Relaxed structures from a DFT study of an adlayer of CH3CH(CH2)CH3 on Al-terminated γ-TiAl(110)

They can include metastable forms and reference structures, such as a clean host or a free molecule. Learned potentials proposed many of the starting structures, and made any amorphous part.

A slab (Al48C28H63Ti36), relaxed in rev-vdW-DF2 with the first 48 atoms held:
175
Lattice="12.1905 0 0 -4.0635 11.2331 0 0 0 27.5" pbc="T T F"
Al 0 1.404 6
Al 4.064 1.404 6
Al 8.127 1.404 6
Al 0 4.212 6
Al 4.064 4.212 6
Al 8.127 4.212 6
Al 0 7.021 6
Al 4.064 7.021 6
Al 8.127 7.021 6
Al 0 9.829 6
Al 4.064 9.829 6
Al 8.127 9.829 6
Ti 2.032 0 7.404
Ti 6.095 0 7.404
Ti 10.159 0 7.404
Ti 2.032 2.808 7.404
Ti 6.095 2.808 7.404
Ti 10.159 2.808 7.404
Ti -2.032 5.617 7.404
Ti 2.032 5.617 7.404
Ti 6.095 5.617 7.404
Ti -2.032 8.425 7.404
Ti 2.032 8.425 7.404
Ti 6.095 8.425 7.404
Al 0 1.404 8.808
Al 4.064 1.404 8.808
Al 8.127 1.404 8.808
Al 0 4.212 8.808
Al 4.064 4.212 8.808
Al 8.127 4.212 8.808
Al 0 7.021 8.808
Al 4.064 7.021 8.808
Al 8.127 7.021 8.808
Al 0 9.829 8.808
Al 4.064 9.829 8.808
Al 8.127 9.829 8.808
Ti 2.032 0 10.212
Ti 6.095 0 10.212
Ti 10.159 0 10.212
Ti 2.032 2.808 10.212
Ti 6.095 2.808 10.212
Ti 10.159 2.808 10.212
Ti -2.032 5.617 10.212
Ti 2.032 5.617 10.212
Ti 6.095 5.617 10.212
Ti -2.032 8.425 10.212
Ti 2.032 8.425 10.212
Ti 6.095 8.425 10.212
Al 0.009 1.448 11.595
Al 4.04 1.396 11.582
Al 4.056 4.237 11.618
Al 8.109 4.173 11.629
Al 0 4.252 11.636
Al 4.072 7.049 11.591
Al 8.11 7.016 11.643
Al 8.146 9.836 11.58
Al 4.067 9.874 11.585
Al 8.14 1.396 11.713
Al 0.004 7 11.719
Al -0.022 9.761 11.675
Ti 2.018 0.005 12.949
Ti 6.009 2.765 12.993
Ti 2.058 2.916 13.022
Ti 6.071 5.601 12.993
Ti 6.13 8.535 12.991
Ti 1.953 11.196 12.996
Ti 10.293 0.061 13.079
Ti 10.218 2.84 13.146
Ti 10.039 5.572 13.086
Ti 2.15 5.692 13.136
Ti -2.065 8.348 13.133
Ti 2.127 8.432 13.065
Al 4.056 9.999 14.221
Al 3.972 1.367 14.256
Al 0.194 1.46 14.325
Al 7.95 4.161 14.314
Al 0.031 4.318 14.313
Al 4.282 7.099 14.274
Al 8.234 9.848 14.272
Al 4.102 4.159 14.656
Al 7.963 7.003 14.656
H 9.671 0.531 14.941
Al -0.765 9.855 14.949
C 10.403 1.408 15.052
H 9.725 2.321 15.098
H 1.708 6.295 15.135
C 2.362 7.231 15.113
H 1.626 8.095 15.052
Al 6.716 1.214 15.255
Al -1.452 7.011 15.427
H 4.77 8.516 16.391
H -0.105 1.046 16.461
C 10.98 1.237 16.51
C 2.914 7.322 16.587
C 7.729 7.516 16.621
H 7.411 8.573 16.557
H 3.27 9.468 16.58
H 6.534 10.329 16.609
H 2.076 2.242 16.674
C 4.185 4.034 16.679
H 7.301 4.785 16.818
H 3.52 6.419 16.767
C -0.321 10.416 16.84
H 3.722 0.287 16.891
H 4.787 3.134 16.903
H -0.799 3.33 16.918
H -0.51 5.339 16.936
H 5.778 6.694 16.905
C 3.784 8.54 16.885
H -3.063 10.262 16.901
H 4.834 4.878 16.961
H 0.739 10.147 17.003
H 6.867 2.823 17.081
H 8.706 7.55 17.134
C 10.399 0.004 17.198
C 7.063 1.741 17.174
H 2.172 4.69 17.17
H 9.961 5.406 17.162
C -1.322 6.037 17.227
H 9.309 0.093 17.301
H 8.156 1.68 17.307
C 10.831 2.493 17.356
H 9.781 2.811 17.441
H 1.148 6.404 17.423
H 1.102 8.179 17.401
C 6.72 6.763 17.488
C 2.948 4.02 17.589
C 1.75 7.305 17.565
C 2.334 2.629 17.675
C 7.169 5.337 17.765
H -1.275 8.75 17.793
C -2.622 10.399 17.904
H 3.97 8.607 17.966
C -1.202 9.839 17.959
H 1.438 0.243 18.128
H 3.053 1.93 18.134
H 2.423 10.334 18.172
H 6.772 11.107 18.2
H 5.301 1.256 18.345
H 1.423 2.626 18.295
H 8.125 5.305 18.302
H 11.221 2.318 18.369
H 6.424 4.799 18.363
C 6.398 1.259 18.483
H 2.102 7.324 18.608
H 6.138 8.545 18.628
H -3.282 9.898 18.629
C -1.058 6.417 18.709
H -0.301 7.212 18.745
C 6.401 7.491 18.804
C 2.758 11.086 18.894
C 3.307 4.507 19.001
H 0.398 4.793 18.959
H 3.729 5.524 18.984
H -2.776 7.762 19.012
H 3.855 11.018 18.982
H 5.559 7.011 19.331
H 4.068 3.841 19.441
C -0.612 10.063 19.357
H 6.345 3.227 19.459
H -1.236 4.413 19.547
C -0.481 5.212 19.468
C -2.258 6.932 19.505
H 7.265 7.475 19.482
H 0.36 9.562 19.469
H -0.459 11.139 19.544
C 6.72 2.213 19.641
H 2.436 4.51 19.675
H 9.201 6.131 19.682
H 7.812 2.283 19.791
H 2.332 10.82 19.873
H -1.285 9.679 20.14
H -0.183 5.495 20.491
H -1.922 7.285 20.493
H 6.274 1.852 20.582

A slab (Al48C32H72Ti36), relaxed in rev-vdW-DF2 with the first 48 atoms held:
188
Lattice="12.1905 0 0 -4.0635 11.2331 0 0 0 27.5" pbc="T T F"
Al 0 1.404 6
Al 4.064 1.404 6
Al 8.127 1.404 6
Al 0 4.212 6
Al 4.064 4.212 6
Al 8.127 4.212 6
Al 0 7.021 6
Al 4.064 7.021 6
Al 8.127 7.021 6
Al 0 9.829 6
Al 4.064 9.829 6
Al 8.127 9.829 6
Ti 2.032 0 7.404
Ti 6.095 0 7.404
Ti 10.159 0 7.404
Ti 2.032 2.808 7.404
Ti 6.095 2.808 7.404
Ti 10.159 2.808 7.404
Ti -2.032 5.617 7.404
Ti 2.032 5.617 7.404
Ti 6.095 5.617 7.404
Ti -2.032 8.425 7.404
Ti 2.032 8.425 7.404
Ti 6.095 8.425 7.404
Al 0 1.404 8.808
Al 4.064 1.404 8.808
Al 8.127 1.404 8.808
Al 0 4.212 8.808
Al 4.064 4.212 8.808
Al 8.127 4.212 8.808
Al 0 7.021 8.808
Al 4.064 7.021 8.808
Al 8.127 7.021 8.808
Al 0 9.829 8.808
Al 4.064 9.829 8.808
Al 8.127 9.829 8.808
Ti 2.032 0 10.212
Ti 6.095 0 10.212
Ti 10.159 0 10.212
Ti 2.032 2.808 10.212
Ti 6.095 2.808 10.212
Ti 10.159 2.808 10.212
Ti -2.032 5.617 10.212
Ti 2.032 5.617 10.212
Ti 6.095 5.617 10.212
Ti -2.032 8.425 10.212
Ti 2.032 8.425 10.212
Ti 6.095 8.425 10.212
Al 0.048 1.4 11.586
Al 4.046 1.413 11.557
Al 8.123 1.355 11.565
Al 8.094 4.142 11.62
Al 4.067 4.242 11.581
Al -0.016 6.998 11.599
Al 8.127 7.024 11.588
Al -0.032 9.824 11.57
Al 8.163 9.857 11.637
Al 0.003 4.229 11.688
Al 4.046 7.054 11.675
Al 4.062 9.862 11.723
Ti 6.029 2.664 12.952
Ti 10.174 2.705 12.976
Ti 2.126 2.884 13.003
Ti 6.143 5.606 12.97
Ti 10.019 5.573 12.958
Ti -2.031 8.417 12.98
Ti 1.892 8.49 12.993
Ti 2.208 0.059 13.102
Ti 6.22 8.448 13.072
Ti 2.05 5.688 13.2
Ti 6.292 11.218 13.221
Ti 1.677 11.219 13.274
Al 8.107 1.276 14.157
Al 0.22 1.507 14.241
Al 4.2 4.179 14.236
Al -0.189 7.014 14.245
Al 4.305 7.03 14.41
Al 8.421 9.844 14.393
Al 8.214 4.058 14.503
Al 3.951 9.845 14.452
Al -0.065 4.249 14.575
Al 8.208 6.952 14.708
Al 3.522 1.611 15.139
Al -0.894 9.747 15.214
H 2.005 6.076 15.366
H 6.164 10.973 15.488
H 1.682 10.843 15.611
C 6.933 10.199 15.744
C 2.847 6.702 15.787
H 6.384 9.261 15.915
H 2.342 7.657 16.003
H 6.593 2.863 16.155
H 1.018 0.732 16.281
C 7.341 3.664 16.311
H 10.817 3.179 16.425
H 4.701 4.464 16.45
H 6.754 4.579 16.438
H 9.44 1.916 16.499
C -0.825 4.128 16.462
H -1.612 4.903 16.458
C 3.985 9.828 16.495
H 11.594 1.493 16.567
H 5.405 6.086 16.633
H 6.41 0.872 16.685
H 9.603 6.566 16.672
C 8.616 7.066 16.718
H 4.667 10.65 16.743
C 1.858 11.121 16.68
H 4.498 8.909 16.819
C 0.137 0.759 16.943
H 8.862 8.133 16.858
H 2.299 2.449 17.044
H 0.334 8.508 16.955
C 4.667 5.386 17.057
C 3.285 6 17.105
H -1.358 8.152 17.084
C -0.649 8.995 17.11
C 7.619 10.629 17.072
H 0.874 11.23 17.139
C 3.218 1.843 17.179
H 0.648 6.27 17.214
H 2.11 9.099 17.235
H 2.569 5.179 17.255
H 8.411 9.891 17.269
C 2.706 10.021 17.295
C 8.892 2.052 17.446
H 2.845 0.849 17.474
H 8.164 1.236 17.522
C 8.195 3.389 17.544
H 0.999 3.779 17.544
H 8.971 4.165 17.603
H 6.172 7.882 17.623
C 0.017 4.246 17.733
H 7.4 5.618 17.74
H 0.497 1.15 17.904
H 4.814 3.073 18.03
C 7.878 6.569 17.972
H 5.009 5.101 18.062
C 0.22 5.714 18.06
H 10.199 0.353 18.342
H 9.595 1.953 18.278
H -0.749 6.178 18.285
C 3.23 6.912 18.326
H 4.045 7.644 18.3
C 6.711 10.662 18.311
C 3.987 2.453 18.395
H 2.285 7.454 18.395
H 5.999 9.839 18.356
C 6.797 7.519 18.45
C -0.637 9.594 18.536
H 0.027 10.464 18.528
H -2.388 10.906 18.475
H 2.573 4.126 18.714
C 3.02 10.26 18.787
H 5.352 0.805 18.946
H -0.644 2.473 18.874
H 6.763 2.5 18.908
C 7.422 3.375 18.873
H 9.595 5.595 18.934
H 0.865 5.852 18.939
H 7.256 8.383 18.942
H 7.553 0.007 18.951
C -0.566 3.561 18.982
H 6.806 4.269 19.035
H -2.729 9.257 19.044
C -1.99 10.071 19.056
H 10.621 3.945 19.217
H 3.352 6.319 19.247
C 8.823 6.338 19.158
H 6.141 7.034 19.191
H 3.723 9.501 19.158
H 7.335 10.635 19.22
C 3.065 3.322 19.265
H 0.907 8.227 19.311
C 4.587 1.447 19.382
H 9.33 7.273 19.437
H 2.12 10.207 19.414
C -0.068 8.637 19.595
H 2.276 2.693 19.713
H 8.123 3.293 19.722
H 3.798 0.817 19.82
H -0.746 7.792 19.78
H 0.074 3.763 19.857
H 8.266 5.989 20.043
H 3.633 3.777 20.094
H -1.9 10.413 20.1
H 5.06 1.991 20.215
H 0.061 9.172 20.55

A slab (Al48C32H72Ti36), relaxed in rev-vdW-DF2 with the first 48 atoms held:
188
Lattice="12.1905 0 0 -4.0635 11.2331 0 0 0 27.5" pbc="T T F"
Al 0 1.404 6
Al 4.064 1.404 6
Al 8.127 1.404 6
Al 0 4.212 6
Al 4.064 4.212 6
Al 8.127 4.212 6
Al 0 7.021 6
Al 4.064 7.021 6
Al 8.127 7.021 6
Al 0 9.829 6
Al 4.064 9.829 6
Al 8.127 9.829 6
Ti 2.032 0 7.404
Ti 6.095 0 7.404
Ti 10.159 0 7.404
Ti 2.032 2.808 7.404
Ti 6.095 2.808 7.404
Ti 10.159 2.808 7.404
Ti -2.032 5.617 7.404
Ti 2.032 5.617 7.404
Ti 6.095 5.617 7.404
Ti -2.032 8.425 7.404
Ti 2.032 8.425 7.404
Ti 6.095 8.425 7.404
Al 0 1.404 8.808
Al 4.064 1.404 8.808
Al 8.127 1.404 8.808
Al 0 4.212 8.808
Al 4.064 4.212 8.808
Al 8.127 4.212 8.808
Al 0 7.021 8.808
Al 4.064 7.021 8.808
Al 8.127 7.021 8.808
Al 0 9.829 8.808
Al 4.064 9.829 8.808
Al 8.127 9.829 8.808
Ti 2.032 0 10.212
Ti 6.095 0 10.212
Ti 10.159 0 10.212
Ti 2.032 2.808 10.212
Ti 6.095 2.808 10.212
Ti 10.159 2.808 10.212
Ti -2.032 5.617 10.212
Ti 2.032 5.617 10.212
Ti 6.095 5.617 10.212
Ti -2.032 8.425 10.212
Ti 2.032 8.425 10.212
Ti 6.095 8.425 10.212
Al -0.005 1.373 11.645
Al 4.076 1.389 11.62
Al 8.129 1.432 11.596
Al -0.009 4.197 11.637
Al 4.06 4.205 11.585
Al -0.002 7.037 11.597
Al 4.034 7.002 11.632
Al 8.142 7.005 11.642
Al 0.018 9.85 11.625
Al 4.053 9.823 11.638
Al 8.14 9.817 11.592
Al 8.147 4.233 11.654
Ti 2.037 2.719 12.949
Ti 6.068 2.838 12.926
Ti 1.982 5.589 12.94
Ti 6.066 8.347 12.949
Ti -2.032 8.438 12.945
Ti 6.063 11.208 12.939
Ti 10.151 2.846 13.04
Ti 6.054 5.599 13.032
Ti 1.994 8.49 13.011
Ti 6.098 0.054 13.147
Ti -1.964 5.652 13.091
Ti -1.981 11.201 13.093
Al 8.064 9.763 14.23
Al 8.13 1.484 14.277
Al 4.019 4.143 14.253
Al 0.057 7.116 14.305
Al -0.094 1.342 14.459
Al 3.985 6.946 14.459
Al 4.069 9.867 14.535
Al 0.092 4.232 14.579
Al 5.09 1.651 15.197
Al 9.317 7.498 15.26
Al 1.045 9.859 15.29
Al 9.515 3.612 15.463
H -2.027 11.188 15.599
H 6.1 5.558 15.921
H 5.985 10.351 16.187
H 1.907 4.735 16.308
C 5.077 9.742 16.317
C 1.006 4.11 16.403
C 3.565 6.83 16.436
H 5.42 8.703 16.408
H 7.878 0.872 16.542
C -0.341 1.116 16.453
H 1.367 3.076 16.487
H 2.496 6.581 16.454
H 10.788 0.853 16.558
C 1.973 0.166 16.689
H -0.139 6.513 16.661
H 2.379 1.174 16.843
H -0.221 2.096 16.934
H 4.047 4.798 16.946
C 5.86 5.925 16.937
H 3.658 7.827 16.887
H 8.276 10.307 16.893
H 7.957 4.546 17.006
H 6.198 6.967 17
H 1.338 8.279 17.03
C 0.532 0.082 17.159
C 5.089 1.436 17.193
C 4.377 5.818 17.24
C 9.164 7.021 17.2
H -0.314 8.796 17.161
C 0.724 9.182 17.187
H -1.443 10.667 17.184
H 6.056 0.919 17.257
H 7.97 2.843 17.286
C 8.637 3.72 17.272
H -2.17 6.342 17.309
H 8.284 6.368 17.258
H 4.361 0.633 17.363
C 8.3 0.501 17.494
H -0.871 4.207 17.457
H 3.248 9.836 17.452
C 4.277 10.225 17.529
H 9.314 0.906 17.582
C 0.165 4.565 17.599
C 0.173 6.077 17.628
H 6.434 5.33 17.655
H 3.007 3.204 17.775
H 1.192 6.423 17.832
H 7.139 8.803 17.798
H 5.513 3.372 18.079
H -2.543 8.937 18.109
H 7.704 0.919 18.311
C 4.979 2.445 18.352
H -0.477 6.489 18.404
C 9.1 8.019 18.381
C 3.524 2.774 18.642
C 1.042 9.695 18.627
H 1.74 10.544 18.574
C 0.463 0.234 18.685
H 10.616 2.326 18.7
C 9.165 3.976 18.705
H 9.9 4.794 18.664
C 7.653 8.386 18.675
C 4.172 5.963 18.754
H 2.984 1.861 18.935
C 4.822 9.835 18.907
H 11.614 0.217 19.041
H 0.897 1.198 18.983
C 0.621 4.106 18.988
H 3.115 5.884 19.039
H 7.095 7.493 18.996
H 2.584 8.168 18.954
H 4.973 8.755 19.013
H -0.647 11.068 19
H 0.69 3.017 19.079
H 4.532 6.946 19.09
H 5.785 10.33 19.088
H 1.604 4.53 19.227
H -3.038 10.683 19.21
C 9.851 2.769 19.35
H 4.742 5.203 19.31
H 7.593 5.388 19.321
H -0.947 9.373 19.425
C -0.188 10.162 19.408
H 3.436 3.477 19.479
C 1.72 8.604 19.469
H 7.586 9.117 19.49
H 6.645 1.673 19.6
H 9.121 1.986 19.599
C 8.039 4.437 19.64
C 5.58 1.925 19.671
H 7.241 3.689 19.68
H -1.416 7.304 19.655
C -2.493 7.503 19.702
H 1.018 7.789 19.7
H 4.125 10.162 19.695
H -0.087 4.465 19.753
H 5.047 1.03 20.014
H 9.198 6.584 20.03
H 10.338 3.068 20.291
H 2.07 9.02 20.428
H 5.474 2.687 20.461
H -2.643 8.256 20.494
H 0.083 10.373 20.455
H 8.417 4.573 20.667

A slab (Al48C32H72Ti36), relaxed in rev-vdW-DF2 with the first 48 atoms held:
188
Lattice="12.1905 0 0 -4.0635 11.2331 0 0 0 27.5" pbc="T T F"
Al 0 1.404 6
Al 4.064 1.404 6
Al 8.127 1.404 6
Al 0 4.212 6
Al 4.064 4.212 6
Al 8.127 4.212 6
Al 0 7.021 6
Al 4.064 7.021 6
Al 8.127 7.021 6
Al 0 9.829 6
Al 4.064 9.829 6
Al 8.127 9.829 6
Ti 2.032 0 7.404
Ti 6.095 0 7.404
Ti 10.159 0 7.404
Ti 2.032 2.808 7.404
Ti 6.095 2.808 7.404
Ti 10.159 2.808 7.404
Ti -2.032 5.617 7.404
Ti 2.032 5.617 7.404
Ti 6.095 5.617 7.404
Ti -2.032 8.425 7.404
Ti 2.032 8.425 7.404
Ti 6.095 8.425 7.404
Al 0 1.404 8.808
Al 4.064 1.404 8.808
Al 8.127 1.404 8.808
Al 0 4.212 8.808
Al 4.064 4.212 8.808
Al 8.127 4.212 8.808
Al 0 7.021 8.808
Al 4.064 7.021 8.808
Al 8.127 7.021 8.808
Al 0 9.829 8.808
Al 4.064 9.829 8.808
Al 8.127 9.829 8.808
Ti 2.032 0 10.212
Ti 6.095 0 10.212
Ti 10.159 0 10.212
Ti 2.032 2.808 10.212
Ti 6.095 2.808 10.212
Ti 10.159 2.808 10.212
Ti -2.032 5.617 10.212
Ti 2.032 5.617 10.212
Ti 6.095 5.617 10.212
Ti -2.032 8.425 10.212
Ti 2.032 8.425 10.212
Ti 6.095 8.425 10.212
Al -0.018 1.385 11.638
Al 4.079 1.391 11.627
Al 8.123 1.423 11.597
Al -0.009 4.202 11.638
Al 4.071 4.202 11.592
Al 8.142 4.228 11.633
Al -0.004 7.04 11.597
Al 4.046 7 11.639
Al 8.142 7.008 11.626
Al 0.015 9.844 11.635
Al 4.055 9.818 11.638
Al 8.134 9.819 11.592
Ti 1.988 5.59 12.935
Ti 6.051 11.206 12.935
Ti 2.03 2.727 12.966
Ti 6.081 2.824 12.951
Ti 10.128 2.862 13.012
Ti 6.095 8.343 12.965
Ti -2.048 8.441 12.951
Ti 2.002 8.477 13.014
Ti 6.11 0.041 13.13
Ti 6.104 5.592 13.052
Ti -2.021 5.658 13.131
Ti -2.028 11.209 13.05
Al 8.163 1.493 14.29
Al 4.025 4.16 14.252
Al 0.033 7.109 14.289
Al 8.088 9.775 14.254
Al -0.044 1.331 14.447
Al 4.023 6.948 14.446
Al 0.046 4.245 14.545
Al 4.115 9.861 14.549
Al 5.066 1.711 15.211
Al 9.113 7.31 15.204
Al 9.257 4.004 15.322
Al 1.142 9.59 15.33
H 6.01 5.596 15.98
H -2.124 11.216 15.983
H 10.506 0.932 16.331
H 1.836 4.687 16.321
H 2.384 6.54 16.329
H 5.899 10.301 16.329
C 11.567 1.205 16.385
C 0.905 4.104 16.387
C 3.445 6.816 16.384
C 4.97 9.715 16.393
H 7.7 0.832 16.533
H 1.213 3.057 16.502
H -0.426 6.46 16.522
H 5.279 8.668 16.503
H -0.587 2.215 16.817
H 3.48 7.825 16.817
C 1.66 0.358 16.984
H 1.977 1.406 17.041
H 7.551 4.369 16.996
H 3.942 4.807 16.959
C 5.73 5.974 16.981
H 6.044 7.022 17.033
H -0.545 10.038 16.992
H 7.997 10.429 16.961
C 0.172 0.226 17.244
C 4.91 1.44 17.194
H 8.09 2.742 17.159
C 8.461 3.776 17.177
C 4.243 5.838 17.242
C 8.971 7.051 17.191
H -0.092 8.386 17.168
C 0.331 9.401 17.181
H 4.056 0.759 17.299
H 5.783 0.784 17.319
H 8.126 6.361 17.306
H 9.853 6.406 17.309
H -0.982 4.206 17.421
H 3.083 9.808 17.428
C 8.12 0.482 17.495
C 0.042 4.602 17.546
C -0.005 6.111 17.483
H 9.133 0.889 17.585
H 1.008 6.518 17.572
C 4.106 10.207 17.555
H 6.294 5.412 17.73
H -1.843 11.025 17.733
H 2.878 3.24 17.845
H 6.941 8.855 17.84
H 5.397 3.379 18.069
H -2.73 8.991 18.06
H 7.512 0.912 18.296
H -0.612 6.542 18.284
C 4.86 2.459 18.359
C 8.922 8.073 18.353
H 10.449 2.443 18.573
C 8.992 4.077 18.609
H 9.715 4.904 18.564
H 2.316 8.049 18.575
C 0.865 9.689 18.613
H 1.592 10.514 18.571
C 3.418 2.813 18.698
C 4.008 6.004 18.749
C 7.482 8.429 18.693
C -0.063 0.393 18.751
H 11.069 0.307 19.024
H 2.874 1.913 19.023
C 0.514 4.228 18.956
H 2.949 5.916 19.022
H 6.937 7.53 19.02
C 4.579 9.832 18.964
H 0.281 1.383 19.079
H 0.641 3.149 19.088
H 4.35 6.995 19.077
H 4.711 8.754 19.095
C 9.702 2.881 19.242
H 1.476 4.706 19.177
C 1.57 8.489 19.245
H 5.539 10.314 19.187
H 4.581 5.259 19.322
H 7.437 5.479 19.298
H -3.554 10.881 19.324
H -0.685 11.097 19.301
H 8.983 2.093 19.51
H 3.37 3.53 19.527
H 0.848 7.703 19.511
H 7.435 9.147 19.521
H 6.567 1.724 19.576
H 7.074 3.769 19.59
C 7.877 4.512 19.569
H -1.562 7.336 19.571
H -1.056 9.388 19.591
C -0.249 10.128 19.572
C 5.495 1.939 19.662
H -0.213 4.582 19.704
C -2.633 7.554 19.656
H 3.85 10.182 19.712
H 4.995 1.025 20.003
H 9.055 6.643 20.001
H 10.211 3.183 20.171
H 2.08 8.787 20.174
H 5.379 2.689 20.461
H -2.747 8.307 20.454
H 8.269 4.604 20.596
H 0.141 10.218 20.6

A slab (Al48C32H72Ti36), relaxed in rev-vdW-DF2 with the first 48 atoms held:
188
Lattice="12.1905 0 0 -4.0635 11.2331 0 0 0 27.5" pbc="T T F"
Al 0 1.404 6
Al 4.064 1.404 6
Al 8.127 1.404 6
Al 0 4.212 6
Al 4.064 4.212 6
Al 8.127 4.212 6
Al 0 7.021 6
Al 4.064 7.021 6
Al 8.127 7.021 6
Al 0 9.829 6
Al 4.064 9.829 6
Al 8.127 9.829 6
Ti 2.032 0 7.404
Ti 6.095 0 7.404
Ti 10.159 0 7.404
Ti 2.032 2.808 7.404
Ti 6.095 2.808 7.404
Ti 10.159 2.808 7.404
Ti -2.032 5.617 7.404
Ti 2.032 5.617 7.404
Ti 6.095 5.617 7.404
Ti -2.032 8.425 7.404
Ti 2.032 8.425 7.404
Ti 6.095 8.425 7.404
Al 0 1.404 8.808
Al 4.064 1.404 8.808
Al 8.127 1.404 8.808
Al 0 4.212 8.808
Al 4.064 4.212 8.808
Al 8.127 4.212 8.808
Al 0 7.021 8.808
Al 4.064 7.021 8.808
Al 8.127 7.021 8.808
Al 0 9.829 8.808
Al 4.064 9.829 8.808
Al 8.127 9.829 8.808
Ti 2.032 0 10.212
Ti 6.095 0 10.212
Ti 10.159 0 10.212
Ti 2.032 2.808 10.212
Ti 6.095 2.808 10.212
Ti 10.159 2.808 10.212
Ti -2.032 5.617 10.212
Ti 2.032 5.617 10.212
Ti 6.095 5.617 10.212
Ti -2.032 8.425 10.212
Ti 2.032 8.425 10.212
Ti 6.095 8.425 10.212
Al 4.068 1.395 11.609
Al 8.136 1.408 11.589
Al 0.005 4.204 11.609
Al 4.073 4.216 11.589
Al 0.01 7.024 11.589
Al 8.132 7.012 11.609
Al 4.068 9.82 11.609
Al 8.136 9.832 11.589
Al -0.015 1.433 11.678
Al 8.111 4.241 11.678
Al 4.048 7.05 11.678
Al -0.016 9.858 11.678
Ti 1.966 0.031 13.004
Ti 6.115 0.004 13.041
Ti 10.201 0.018 13.029
Ti 2.051 2.812 13.041
Ti 6.137 2.827 13.029
Ti 10.094 2.84 13.004
Ti -2.012 5.62 13.041
Ti 2.074 5.635 13.029
Ti 6.03 5.648 13.003
Ti -1.99 8.443 13.029
Ti 6.115 8.429 13.041
Ti 1.966 8.456 13.004
Al 8.099 1.369 14.235
Al 4.035 4.177 14.236
Al -0.029 6.985 14.235
Al 8.099 9.794 14.235
Al 4.08 1.348 14.267
Al 0.017 4.156 14.267
Al 8.143 6.965 14.266
Al 4.08 9.773 14.266
H 10.642 2.43 14.848
H 6.578 5.239 14.848
H 2.515 8.047 14.848
H -1.549 10.855 14.849
H 10.778 0.655 14.89
H 6.716 3.464 14.889
H 2.651 6.272 14.889
H -1.411 9.079 14.889
C 10 1.493 14.995
C 5.937 4.301 14.994
C 1.872 7.109 14.995
C -2.19 9.916 14.996
Al 6.097 8.396 15.65
Al 2.033 11.204 15.65
Al 2.033 2.777 15.65
Al 10.16 5.586 15.65
C 9.746 1.54 16.539
C 5.684 4.347 16.538
C 1.619 7.156 16.538
C -2.444 9.963 16.539
H 8.873 2.189 16.747
H 4.518 2.501 16.749
H 4.809 4.995 16.745
H 0.45 5.312 16.749
H 0.744 7.805 16.746
H 8.579 8.117 16.749
H -3.319 10.611 16.746
H 6.29 2.314 16.815
H 2.221 5.122 16.817
H -1.84 7.93 16.818
H 6.284 10.739 16.818
H 4.513 10.93 16.75
H 3.127 0.278 16.869
H -0.934 3.086 16.868
H 7.19 5.898 16.866
H 3.127 8.704 16.867
C 9.508 0.158 17.109
H -0.393 1.408 17.071
C 5.449 2.964 17.107
H 7.735 4.221 17.069
C 1.381 5.774 17.108
H 3.669 7.026 17.071
C -2.681 8.58 17.108
H -0.394 9.834 17.075
C 10.963 2.098 17.249
C 6.899 4.908 17.247
C 2.834 7.715 17.249
C -1.229 10.523 17.251
H 1.365 1.513 17.627
H 9.491 4.321 17.623
H 5.427 7.13 17.622
H 1.363 9.938 17.62
C 1.825 2.517 17.661
C 9.951 5.324 17.66
C 5.887 8.134 17.659
C 1.823 10.941 17.659
H 5.046 0.382 17.903
H 0.984 3.19 17.906
H 9.11 5.997 17.905
H 5.046 8.807 17.904
H 9.483 0.188 18.204
H 5.424 2.994 18.203
H 1.356 5.804 18.203
H -2.707 8.61 18.203
H 10.81 2.171 18.338
H 6.746 4.98 18.336
H 2.681 7.788 18.337
H -1.385 10.596 18.339
H 7.736 1.654 18.53
H 3.675 4.465 18.523
H -0.392 7.271 18.529
H 7.736 10.08 18.527
H 3.642 1.882 18.671
H -0.424 4.688 18.671
H 7.702 7.497 18.671
H 3.638 10.304 18.672
C 2.754 2.497 18.891
C -1.313 5.302 18.891
C 6.814 8.112 18.89
C 2.749 10.918 18.891
C 7.276 1.073 19.341
C 3.218 3.886 19.337
C -0.85 6.69 19.341
C 7.277 9.5 19.339
H 6.419 1.655 19.719
H 2.361 4.468 19.716
H -1.708 7.271 19.72
H 6.42 10.081 19.718
H 1.713 0.798 19.816
H 9.837 3.6 19.811
H 5.77 6.412 19.811
H 1.704 9.218 19.81
C 2.027 1.823 20.067
C 10.149 4.625 20.065
C 6.084 7.437 20.064
C 2.018 10.243 20.064
H 8.006 0.996 20.163
H 3.951 3.811 20.157
H -0.119 6.614 20.162
H 8.009 9.424 20.16
H 1.119 2.392 20.333
H 9.241 5.192 20.331
H 5.177 8.006 20.331
H 1.111 10.812 20.33
H 2.67 1.774 20.961
H -1.4 4.575 20.96
H 6.726 7.385 20.959
H 2.659 10.191 20.959
